Relaxed point defects in MgCd2ZnSe4 (I-4)

Each is one defect in a periodic cell, named by the atoms that it adds and removes. Nearby atoms may have rearranged, and its site needn't be the most stable one. Unless it was free, the lattice is the bulk crystal's, which may come from another functional.

Ag in place of one Mg atom (AgCd12Mg5Se24Zn6, charge +1, atomic moments summing to 1.4 μB), relaxed in r2SCAN+rVV10:
48
Lattice="2.973 -8.9191 -5.9215 2.973 8.9191 -5.9215 8.9191 -2.973 5.9215" pbc="T T T"
Cd 5.931 -2.961 -8.885
Se 7.551 -4.496 -7.456
Se 10.293 -1.454 -7.445
Se 4.333 -1.437 -7.438
Se 7.554 1.438 -7.423
Se 4.322 4.516 -7.439
Cd 5.95 -5.934 -5.92
Mg 2.978 -2.983 -5.917
Mg 8.913 -2.969 -5.919
Cd 5.946 -0.008 -5.914
Mg 2.974 2.963 -5.922
Se 7.394 -7.547 -4.409
Se 4.509 -4.339 -4.396
Se 10.461 -4.337 -4.416
Se 7.38 -1.615 -4.401
Se 13.346 -1.581 -4.358
Se 4.5 1.604 -4.391
Se 10.447 1.58 -4.424
Se 7.368 4.338 -4.414
Se 4.536 7.577 -4.359
Cd 8.924 -5.94 -2.967
Zn 5.953 -2.981 -2.962
Zn 11.884 -2.988 -2.959
Cd 2.979 -0.029 -2.973
Cd 8.903 -0.003 -2.97
Zn 5.945 2.974 -2.965
Zn 5.976 -8.888 -2.942
Cd 2.997 -5.928 -2.93
Se 10.514 4.382 -1.578
Se 10.525 -7.479 -1.518
Se 7.317 -4.416 -1.524
Se 4.582 -1.54 -1.518
Se 10.533 -1.524 -1.538
Se 7.307 1.533 -1.525
Se 1.381 1.551 -1.537
Cd 8.929 -8.936 -0.015
Mg 5.951 -5.941 -0.011
Cd 2.962 -2.962 -0.016
Cd 8.927 -2.977 -0.019
Mg 5.945 -0.001 -0.006
Cd 8.918 2.974 -0.014
Ag 11.876 5.924 -0.009
Se 10.353 -4.585 1.512
Se 7.483 -1.376 1.507
Se 10.359 1.356 1.526
Zn 8.908 -5.971 2.921
Cd 5.94 -2.98 2.939
Zn 8.884 0.002 2.951

Ag in place of one Mg atom (AgCd12Mg5Se24Zn6, charge +3, atomic moments summing to 1.4 μB), relaxed in r2SCAN+rVV10:
48
Lattice="2.973 -8.9191 -5.9215 2.973 8.9191 -5.9215 8.9191 -2.973 5.9215" pbc="T T T"
Ag 5.952 0.021 -11.811
Cd 5.919 -2.985 -8.858
Se 10.268 -1.44 -7.458
Se 7.534 -4.53 -7.446
Se 4.337 -1.415 -7.448
Se 7.538 1.431 -7.433
Se 4.339 4.504 -7.423
Cd 5.939 -5.944 -5.9
Mg 8.891 -2.967 -5.935
Cd 5.943 -0.001 -5.909
Mg 2.98 2.94 -5.925
Se 7.381 -7.562 -4.404
Se 4.496 -4.333 -4.405
Se 10.451 -4.338 -4.426
Se 7.374 -1.609 -4.395
Se 13.306 -1.582 -4.38
Se 4.51 1.6 -4.37
Se 10.454 1.603 -4.384
Se 7.396 4.34 -4.374
Se 4.498 7.523 -4.377
Zn 5.938 -8.888 -2.972
Cd 2.997 -5.929 -2.95
Cd 8.911 -5.929 -2.978
Zn 5.959 -2.983 -2.969
Zn 11.865 -2.997 -2.975
Cd 2.994 -0.037 -2.972
Cd 8.907 -0.007 -2.969
Zn 5.955 2.973 -2.962
Se 10.521 -7.485 -1.539
Se 7.314 -4.413 -1.526
Se 4.588 -1.547 -1.511
Se 10.53 -1.536 -1.544
Se 1.347 1.527 -1.545
Se 7.341 1.558 -1.517
Se 10.554 4.409 -1.538
Cd 8.9 -8.9 -0.04
Mg 5.953 -5.946 -0.021
Mg 11.89 -5.942 -0.024
Cd 2.994 -2.989 -0.014
Cd 8.934 -2.982 -0.027
Mg 5.954 0.008 -0.017
Cd 8.938 2.975 0.026
Se 10.36 -4.575 1.517
Se 7.492 -1.378 1.498
Se 10.372 1.348 1.531
Zn 8.967 -5.972 2.929
Cd 5.952 -2.939 2.943
Zn 8.88 0.007 2.922

Ag in place of one Mg atom (AgCd12Mg5Se24Zn6, atomic moments summing to 0.7 μB), relaxed in r2SCAN+rVV10:
48
Lattice="2.973 -8.9191 -5.9215 2.973 8.9191 -5.9215 8.9191 -2.973 5.9215" pbc="T T T"
Cd 5.933 -2.969 -8.872
Cd 5.962 2.966 -8.859
Se 7.572 -4.492 -7.452
Se 4.325 4.51 -7.45
Se 4.325 -1.456 -7.419
Se 10.309 -1.461 -7.437
Se 7.574 1.432 -7.428
Cd 5.956 -5.955 -5.951
Ag 2.978 -8.907 -5.921
Mg 2.976 -2.999 -5.907
Mg 8.929 -2.977 -5.915
Cd 5.957 -0.014 -5.931
Mg 2.973 2.979 -5.923
Se 7.4 -7.556 -4.407
Se 4.515 -4.363 -4.4
Se 10.454 -4.352 -4.4
Se 7.385 -1.624 -4.402
Se 4.523 1.612 -4.429
Se 10.457 1.566 -4.424
Se 7.372 4.348 -4.433
Se 13.328 -1.635 -4.314
Se 4.522 7.566 -4.336
Cd 8.935 -5.964 -2.955
Zn 5.938 -2.985 -2.963
Cd 2.987 0.005 -2.991
Cd 8.901 -0.004 -2.96
Zn 5.943 2.984 -2.982
Zn 5.985 -8.912 -2.946
Zn 11.863 -2.99 -2.928
Se 1.416 1.544 -1.565
Se 10.51 4.384 -1.569
Se 10.551 -7.509 -1.52
Se 7.316 -4.423 -1.523
Se 4.576 -1.539 -1.526
Se 10.511 -1.527 -1.507
Se 7.293 1.535 -1.531
Cd 8.969 -8.967 0.003
Mg 5.957 -5.95 -0.004
Cd 8.912 -2.984 0.009
Cd 2.936 -2.947 -0.015
Mg 5.943 -0.007 -0.012
Cd 8.924 2.987 -0.036
Se 10.363 -4.594 1.512
Se 7.476 -1.363 1.512
Se 10.363 1.382 1.504
Zn 8.902 -5.956 2.927
Cd 5.955 -2.993 2.94
Zn 8.953 -0.015 2.935

Ag in place of one Mg atom (AgCd12Mg5Se24Zn6, charge +2, atomic moments summing to 0.7 μB), relaxed in r2SCAN+rVV10:
48
Lattice="2.973 -8.9191 -5.9215 2.973 8.9191 -5.9215 8.9191 -2.973 5.9215" pbc="T T T"
Cd 5.922 -2.954 -8.879
Se 7.531 -4.506 -7.458
Se 4.325 -1.423 -7.438
Se 10.282 -1.442 -7.447
Se 7.54 1.451 -7.41
Se 4.311 4.543 -7.435
Cd 5.924 -5.94 -5.926
Mg 8.895 -2.965 -5.931
Ag 14.834 -2.985 -5.909
Cd 5.936 -0.001 -5.911
Se 7.384 -7.536 -4.407
Se 4.494 -4.336 -4.399
Se 10.453 -4.33 -4.422
Se 7.369 -1.607 -4.401
Se 4.486 1.612 -4.396
Se 10.443 1.588 -4.423
Se 7.355 4.364 -4.42
Se 13.349 -1.58 -4.343
Se 4.515 7.601 -4.344
Cd 8.918 -5.929 -2.972
Zn 5.944 -2.981 -2.977
Zn 11.871 -2.988 -2.964
Cd 2.971 -0.022 -2.988
Cd 8.89 0.008 -2.977
Zn 5.933 2.991 -2.991
Zn 5.966 -8.859 -2.935
Cd 2.992 -5.909 -2.919
Se 10.526 -1.512 -1.552
Se 10.517 4.408 -1.581
Se 10.517 -7.488 -1.528
Se 7.313 -4.4 -1.53
Se 4.572 -1.532 -1.529
Se 1.35 1.539 -1.543
Se 7.307 1.566 -1.539
Cd 8.926 -8.935 -0.016
Mg 11.886 -5.952 -0.01
Mg 5.948 -5.922 -0.019
Cd 8.924 -2.962 -0.032
Cd 2.95 -2.931 -0.021
Mg 5.935 0.024 -0.032
Mg 11.883 0.001 -0.012
Cd 8.92 2.992 -0.016
Se 10.342 -4.573 1.504
Se 7.472 -1.361 1.49
Se 10.355 1.372 1.523
Zn 8.907 -5.957 2.908
Cd 5.932 -2.956 2.923
Zn 8.878 0.009 2.924

Na in place of one Cd atom (Cd11Mg6NaSe24Zn6, charge +1), relaxed in r2SCAN+rVV10:
48
Lattice="2.973 -8.9191 -5.9215 2.973 8.9191 -5.9215 8.9191 -2.973 5.9215" pbc="T T T"
Cd 5.988 2.999 -8.79
Se 7.546 -4.359 -7.295
Se 10.259 -1.388 -7.346
Se 7.513 1.468 -7.336
Se 4.317 4.508 -7.326
Na 6.779 -1.168 -7.184
Se 4.041 -0.874 -6.903
Mg 2.961 -8.861 -5.876
Cd 5.867 -5.928 -5.867
Mg 8.894 2.975 -5.892
Mg 9.065 -2.921 -5.629
Se 4.398 0.805 -5.219
Se 7.255 -1.608 -4.498
Se 7.432 -7.46 -4.401
Se 4.464 -4.299 -4.377
Se 10.434 1.645 -4.374
Se 7.357 4.433 -4.393
Se 10.59 -4.411 -4.261
Se 13.335 -1.569 -4.316
Se 4.558 7.682 -4.316
Cd 3.44 5.499 -3.547
Cd 8.673 0.102 -3.213
Cd 2.953 -0.073 -3.125
Zn 5.987 -2.961 -2.98
Zn 11.749 -2.765 -2.871
Zn 6.061 -8.652 -2.827
Cd 8.917 -5.91 -2.849
Zn 11.798 2.932 -2.815
Zn 6.333 3.423 -2.514
Se 10.175 -1.413 -1.651
Se 4.592 -1.471 -1.568
Se 10.597 -7.435 -1.471
Se 7.254 -4.404 -1.483
Se 1.454 1.478 -1.538
Se 7.318 1.57 -1.453
Se 10.487 4.469 -1.44
Mg 11.825 -0.229 -0.2
Cd 8.837 -2.953 0.025
Cd 2.978 -2.834 -0.044
Mg 5.908 0.018 0.023
Cd 8.957 -8.872 0.062
Cd 9.024 2.929 0.078
Mg 11.777 -5.878 0.17
Se 10.419 1.156 1.485
Se 10.143 -4.614 1.603
Se 7.453 -1.302 1.567
Cd 5.933 -2.876 3.023
Zn 8.923 -0.046 3.069

Na in place of one Cd atom (Cd31Mg16NaSe64Zn16, charge -1), relaxed in r2SCAN+rVV10:
128
Lattice="0 -11.8922 -11.8431 -11.8922 0 -11.8431 11.8922 0 -11.8431" pbc="T T T"
Na -0.001 -8.925 -32.57
Zn 2.974 -11.89 -32.534
Se 1.67 -10.49 -31.09
Cd 0.029 -11.874 -29.636
Mg 2.976 -8.943 -29.619
Se -1.446 -10.285 -28.102
Se 4.515 -10.277 -28.08
Se 1.445 -7.556 -28.102
Zn 0 -8.92 -26.672
Cd -8.931 -11.883 -26.624
Cd -2.968 -11.884 -26.648
Cd 2.965 -5.955 -26.649
Se -4.587 -10.358 -25.207
Se 1.361 -10.356 -25.212
Se 7.299 -10.351 -25.207
Se -1.362 -7.483 -25.213
Se 4.585 -7.48 -25.206
Se 1.364 -4.412 -25.206
Mg -5.953 -11.886 -23.686
Cd 8.932 -8.952 -23.651
Cd -2.976 -8.915 -23.686
Cd 2.975 -8.923 -23.686
Mg -0.004 -5.946 -23.695
Cd 2.964 -2.967 -23.672
Se 10.323 -10.593 -22.205
Se -7.482 -10.536 -22.173
Se -1.528 -10.528 -22.171
Se 4.42 -10.526 -22.168
Se -4.423 -7.312 -22.169
Se 1.526 -7.31 -22.171
Se 7.479 -7.301 -22.169
Se -1.528 -4.581 -22.171
Se 4.414 -4.59 -22.175
Se 1.532 -1.356 -22.166
Cd -5.972 -8.922 -20.719
Cd -0.002 -8.918 -20.717
Cd 5.966 -8.915 -20.717
Zn 8.92 -5.951 -20.687
Zn -2.976 -5.944 -20.735
Zn 2.972 -5.944 -20.727
Cd -5.951 -2.974 -20.707
Cd -0.008 -2.949 -20.717
Se -4.34 -10.452 -19.284
Se 1.609 -10.455 -19.281
Se 7.561 -10.466 -19.289
Se -7.564 -7.373 -19.287
Se -1.613 -7.382 -19.283
Se 4.335 -7.384 -19.283
Se -4.33 -4.513 -19.278
Se 1.605 -4.505 -19.287
Se 7.54 -4.487 -19.279
Se 4.354 -1.462 -19.282
Se -1.625 -1.431 -19.283
Se 10.225 -7.354 -19.247
Cd 5.948 -11.884 -17.764
Mg -2.976 -8.922 -17.765
Mg 2.972 -8.915 -17.764
Mg 8.915 -8.899 -17.777
Cd -5.952 -5.953 -17.764
Cd 11.858 -5.966 -17.787
Cd 0.002 -5.942 -17.755
Cd 5.954 -5.944 -17.759
Mg -2.97 -2.968 -17.772
Mg 2.973 -2.973 -17.766
Mg 8.918 -2.974 -17.763
Cd 5.936 -0.003 -17.76
Se 1.437 -1.616 -16.25
Se -1.448 -10.28 -16.239
Se 4.495 -10.285 -16.244
Se -4.498 -7.552 -16.244
Se 1.443 -7.556 -16.241
Se 7.377 -7.563 -16.238
Se -7.391 -4.335 -16.245
Se -1.45 -4.335 -16.246
Se 4.497 -4.341 -16.245
Se 10.452 -4.331 -16.247
Se -4.504 -1.611 -16.247
Se 7.392 -1.605 -16.244
Zn -5.942 -8.918 -14.805
Zn -0.003 -8.917 -14.787
Zn 5.938 -8.919 -14.805
Cd -2.965 -5.952 -14.782
Cd 2.973 -5.945 -14.781
Cd 8.919 -5.946 -14.813
Zn -5.947 -2.972 -14.806
Zn -0.003 -2.966 -14.814
Zn 5.943 -2.973 -14.812
Cd 2.968 -0.001 -14.816
Cd 8.914 0.001 -14.781
Se 4.589 -7.486 -13.365
Se -4.586 -4.407 -13.36
Se 1.355 -4.393 -13.375
Se 7.31 -4.412 -13.372
Se 10.532 -1.552 -13.376
Se -7.309 -1.537 -13.361
Se -1.366 -1.534 -13.363
Se 4.576 -1.535 -13.373
Se 1.361 -10.351 -13.347
Se -1.365 -7.483 -13.346
Mg 5.946 -5.944 -11.854
Mg 0.002 -0.001 -11.851
Mg 5.94 -0.002 -11.856
Cd 2.955 -8.88 -11.807
Mg -5.94 -5.952 -11.843
Mg 0.026 -5.941 -11.84
Cd -2.965 -2.979 -11.827
Cd 2.973 -2.979 -11.841
Cd 8.915 -2.967 -11.843
Mg 11.864 -0.004 -11.843
Se 1.561 -7.246 -10.357
Se -1.533 -4.589 -10.32
Se 4.44 -4.564 -10.332
Se -4.416 -1.356 -10.331
Se 1.525 -1.366 -10.325
Se 7.443 -1.386 -10.334
Zn 2.97 -5.939 -8.925
Cd -5.945 -2.975 -8.884
Cd 0.004 -2.995 -8.869
Zn -2.975 0.001 -8.883
Zn 2.972 0 -8.89
Zn 8.912 -0.008 -8.933
Se 1.619 -4.515 -7.434
Se -1.609 -1.438 -7.441
Se 4.325 -1.433 -7.433
Mg 2.966 -2.978 -5.926
Cd -0.006 -0.001 -5.909
Se 1.447 -1.608 -4.401
Zn 0 -2.979 -2.97

Cu in place of one Cd atom (Cd31CuMg16Se64Zn16, charge -1), relaxed in r2SCAN+rVV10:
128
Lattice="0 -11.8922 -11.8431 -11.8922 0 -11.8431 11.8922 0 -11.8431" pbc="T T T"
Zn 2.912 -11.852 -32.512
Cd 0.047 -8.989 -32.49
Se 1.507 -10.575 -31.006
Cd 5.923 -11.891 -29.6
Mg -2.915 -8.972 -29.585
Mg 2.922 -8.976 -29.642
Cd -0.007 -5.967 -29.607
Se -1.322 -10.389 -28.213
Se 4.486 -10.283 -28.086
Se 1.442 -7.567 -28.095
Cd -2.902 -11.842 -26.711
Zn -0.041 -8.981 -26.711
Zn 5.936 -8.929 -26.657
Zn -5.938 -8.92 -26.647
Cd -2.975 -5.96 -26.638
Cd 2.963 -5.959 -26.649
Se -4.572 -10.372 -25.222
Se 1.359 -10.362 -25.221
Se 7.305 -10.354 -25.201
Se -1.353 -7.5 -25.223
Se 4.585 -7.484 -25.207
Se 1.361 -4.413 -25.205
Mg -5.949 -11.883 -23.689
Cd -8.92 -8.915 -23.665
Cd -2.978 -8.919 -23.697
Cd 2.961 -8.932 -23.698
Cd 8.928 -8.929 -23.667
Mg -0.013 -5.948 -23.692
Cd -2.974 -2.977 -23.663
Cd 2.958 -2.966 -23.666
Mg -0.002 -0.002 -23.674
Se -7.491 -10.54 -22.154
Se -1.53 -10.532 -22.174
Se 4.417 -10.529 -22.172
Se 10.367 -10.532 -22.155
Se -4.418 -7.31 -22.168
Se 1.53 -7.308 -22.175
Se 7.47 -7.307 -22.171
Se -1.513 -4.57 -22.151
Se 4.418 -4.588 -22.172
Se 1.522 -1.362 -22.154
Cd -5.959 -8.92 -20.721
Cd -0.003 -8.916 -20.725
Cd 5.955 -8.927 -20.71
Zn 8.922 -5.955 -20.726
Zn -2.971 -5.939 -20.732
Zn 2.968 -5.941 -20.725
Cd -5.933 -2.972 -20.718
Cd 5.933 -2.968 -20.71
Zn -2.914 -0.039 -20.668
Cd -0.049 -2.902 -20.642
Se -4.341 -10.458 -19.285
Se 1.61 -10.454 -19.286
Se 7.563 -10.457 -19.282
Se -7.572 -7.394 -19.276
Se -1.611 -7.383 -19.283
Se 4.336 -7.383 -19.285
Se 10.279 -7.397 -19.292
Se -4.319 -4.498 -19.274
Se 1.609 -4.499 -19.292
Se 7.554 -4.512 -19.287
Se 4.324 -1.439 -19.282
Se -1.51 -1.316 -19.16
Mg -2.978 -8.919 -17.772
Mg 2.976 -8.918 -17.767
Cd -5.946 -5.945 -17.769
Cd 0.004 -5.929 -17.763
Mg 8.914 -2.978 -17.769
Mg -2.923 -2.916 -17.794
Cd -5.926 -0.005 -17.755
Cu -0.003 -0.001 -17.764
Cd 5.946 -5.947 -17.749
Mg 2.912 -2.925 -17.742
Se 1.319 -1.505 -16.372
Se 7.404 -7.575 -16.259
Se 4.487 -4.32 -16.258
Se -1.449 -10.282 -16.246
Se 4.504 -10.284 -16.247
Se -4.504 -7.558 -16.246
Se 1.445 -7.555 -16.248
Se -7.391 -4.337 -16.245
Se -1.445 -4.33 -16.25
Se 10.445 -4.34 -16.248
Se -4.489 -1.612 -16.239
Se 7.387 -1.611 -16.25
Zn 0.038 -2.912 -14.868
Cd 2.899 -0.049 -14.873
Zn 0.001 -8.917 -14.805
Cd -2.969 -5.936 -14.805
Cd 2.973 -5.934 -14.794
Zn -5.94 -2.967 -14.811
Zn 5.937 -2.973 -14.805
Zn 11.889 -2.977 -14.806
Cd -8.916 0.001 -14.789
Cd 8.911 -0.003 -14.791
Se 1.361 -10.356 -13.358
Se -1.365 -7.482 -13.362
Se 4.582 -7.482 -13.363
Se -4.589 -4.413 -13.361
Se 1.352 -4.393 -13.379
Se 7.31 -4.41 -13.363
Se -7.309 -1.541 -13.356
Se -1.362 -1.533 -13.377
Se 4.569 -1.52 -13.383
Se 10.528 -1.538 -13.359
Mg 0.01 -5.945 -11.851
Cd -2.965 -2.963 -11.854
Cd 2.977 -2.973 -11.854
Mg -0.001 -0.002 -11.866
Mg -5.949 -5.949 -11.849
Mg 5.946 -5.946 -11.848
Mg 5.946 -0.013 -11.846
Se 1.513 -7.321 -10.309
Se -1.533 -4.587 -10.333
Se 4.419 -4.581 -10.324
Se -4.421 -1.366 -10.328
Se 1.528 -1.364 -10.33
Se 7.489 -1.353 -10.31
Zn 2.971 -5.953 -8.889
Cd 0 -2.979 -8.882
Zn -2.977 -0.001 -8.89
Zn 2.975 -0.002 -8.889
Se 1.608 -4.512 -7.44
Se -1.613 -1.441 -7.443
Se 4.338 -1.437 -7.44
Mg 2.975 -2.977 -5.929
Cd -0.001 -0.001 -5.917
Se 1.446 -1.612 -4.403
